Relaxed crystal structures

LaYS3 (Ibca), relaxed in HSE06:
{"group": "Ibca", "cell": {"a": 13.027, "b": 13.073, "c": 13.089}, "sites": [["La", "8a", 0, 0, 0], ["La", "8d", 0.25, 0.2083, 0], ["Y", "8c", 0.2059, 0, 0.25], ["Y", "8e", 0, 0.25, 0.2921], ["S", "16f", 0.0919, 0.1418, 0.1381], ["S", "16f", 0.1327, 0.0955, 0.8505], ["S", "16f", 0.1421, 0.1314, 0.3993]]}

LaLuO3 (Ibca), relaxed in HSE06:
{"group": "Ibca", "cell": {"a": 10.842, "b": 10.87, "c": 10.901}, "sites": [["La", "8a", 0, 0, 0], ["La", "8d", 0.25, 0.2245, 0], ["Lu", "8c", 0.2183, 0, 0.25], ["Lu", "8e", 0, 0.25, 0.277], ["O", "16f", 0.097, 0.1431, 0.1352], ["O", "16f", 0.1311, 0.1045, 0.8469], ["O", "16f", 0.1412, 0.125, 0.389]]}

LaYO3 (R-3), relaxed in HSE06:
{"group": "R-3", "cell": {"a": 15.434, "c": 19.187}, "sites": [["La", "3a", 0, 0, 0], ["La", "9e", 0.5, 0, 0], ["La", "18f", 0.1048, 0.922, 0.1729], ["La", "18f", 0.1018, 0.9199, 0.6762], ["Y", "3b", 0, 0, 0.5], ["Y", "9d", 0.5, 0, 0.5], ["Y", "18f", 0.7721, 0.7595, 0.0109], ["Y", "18f", 0.773, 0.7651, 0.5107], ["O", "18f", 0.8365, 0.9214, 0.0519], ["O", "18f", 0.8463, 0.9296, 0.5539], ["O", "18f", 0.2418, 0.7389, 0.3661], ["O", "18f", 0.2367, 0.7398, 0.86], ["O", "18f", 0.7296, 0.0069, 0.3752], ["O", "18f", 0.7204, -0.0008, 0.874], ["O", "18f", 0.1914, 0.3497, 0.2086], ["O", "18f", 0.1962, 0.3484, 0.7143]]}

LaLuO3 (R-3), relaxed in HSE06:
{"group": "R-3", "cell": {"a": 15.278, "c": 19.058}, "sites": [["La", "3a", 0, 0, 0], ["La", "9e", 0.5, 0, 0], ["La", "18f", 0.1049, 0.9205, 0.1719], ["La", "18f", 0.1013, 0.9179, 0.6761], ["Lu", "3b", 0, 0, 0.5], ["Lu", "9d", 0.5, 0, 0.5], ["Lu", "18f", 0.7725, 0.7593, 0.0108], ["Lu", "18f", 0.7737, 0.7665, 0.5107], ["O", "18f", 0.8346, 0.9201, 0.0508], ["O", "18f", 0.8473, 0.9305, 0.5536], ["O", "18f", 0.2431, 0.7401, 0.3667], ["O", "18f", 0.2368, 0.7411, 0.859], ["O", "18f", 0.7294, 0.009, 0.3768], ["O", "18f", 0.7175, 0.9992, 0.8753], ["O", "18f", 0.1922, 0.3526, 0.2083], ["O", "18f", 0.1984, 0.3508, 0.7156]]}

LaLuO3 (R-3), relaxed in HSE06:
{"group": "R-3", "cell": {"a": 15.378, "c": 18.857}, "sites": [["La", "3a", 0, 0, 0], ["La", "9e", 0.5, 0, 0], ["La", "18f", 0.1046, 0.9309, 0.1756], ["La", "18f", 0.7658, 0.7626, 0.5103], ["Lu", "3b", 0, 0, 0.5], ["Lu", "9d", 0.5, 0, 0.5], ["Lu", "18f", 0.7731, 0.7574, 0.0106], ["Lu", "18f", 0.1026, 0.9252, 0.6778], ["O", "18f", 0.8357, 0.9215, 0.0519], ["O", "18f", 0.8501, 0.933, 0.5599], ["O", "18f", 0.2437, 0.7311, 0.3609], ["O", "18f", 0.2293, 0.7358, 0.8662], ["O", "18f", 0.7388, 0.0102, 0.3649], ["O", "18f", 0.7235, 0.9895, 0.8756], ["O", "18f", 0.18, 0.337, 0.2095], ["O", "18f", 0.2006, 0.3397, 0.7114]]}

LaInO3 (R-3), relaxed in HSE06:
{"group": "R-3", "cell": {"a": 15.056, "c": 18.988}, "sites": [["La", "3a", 0, 0, 0], ["La", "9e", 0.5, 0, 0], ["La", "18f", 0.1067, 0.9177, 0.1699], ["La", "18f", 0.1022, 0.9155, 0.6763], ["In", "3b", 0, 0, 0.5], ["In", "9d", 0.5, 0, 0.5], ["In", "18f", 0.7709, 0.7598, 0.0099], ["In", "18f", 0.7763, 0.77, 0.5092], ["O", "18f", 0.8328, 0.9196, 0.0508], ["O", "18f", 0.8507, 0.9317, 0.5546], ["O", "18f", 0.2448, 0.7414, 0.369], ["O", "18f", 0.2363, 0.7443, 0.8572], ["O", "18f", 0.7266, 0.0098, 0.378], ["O", "18f", 0.7135, 1.0036, 0.8793], ["O", "18f", 0.1939, 0.3592, 0.2079], ["O", "18f", 0.1999, 0.3564, 0.7182]]}

LaScO3 (P63/mmc), relaxed in HSE06:
{"group": "P6_3/mmc", "cell": {"a": 3.749, "c": 12.315}, "sites": [["La", "2a", 0, 0, 0], ["Sc", "2c", "1/3", "2/3", 0.25], ["O", "2b", 0, 0, 0.25], ["O", "4f", "1/3", "2/3", 0.086]]}

LaLuO3 (R-3), no spin, relaxed in HSE06:
{"group": "R-3", "cell": {"a": 15.392, "c": 18.825}, "sites": [["La", "3a", 0, 0, 0], ["La", "9d", 0.5, 0, 0.5], ["La", "18f", 0.1019, 0.9252, 0.1796], ["La", "18f", 0.7708, 0.7611, 0.5104], ["Lu", "3b", 0, 0, 0.5], ["Lu", "9e", 0.5, 0, 0], ["Lu", "18f", 0.7673, 0.759, 0.0097], ["Lu", "18f", 0.1046, 0.928, 0.6743], ["O", "18f", 0.8367, 0.9304, 0.0547], ["O", "18f", 0.8507, 0.9285, 0.5585], ["O", "18f", 0.2362, 0.7331, 0.3553], ["O", "18f", 0.2379, 0.7354, 0.8724], ["O", "18f", 0.7281, 0.9992, 0.3641], ["O", "18f", 0.7323, 0.0001, 0.8769], ["O", "18f", 0.1891, 0.3403, 0.2166], ["O", "18f", 0.1911, 0.3366, 0.7038]]}
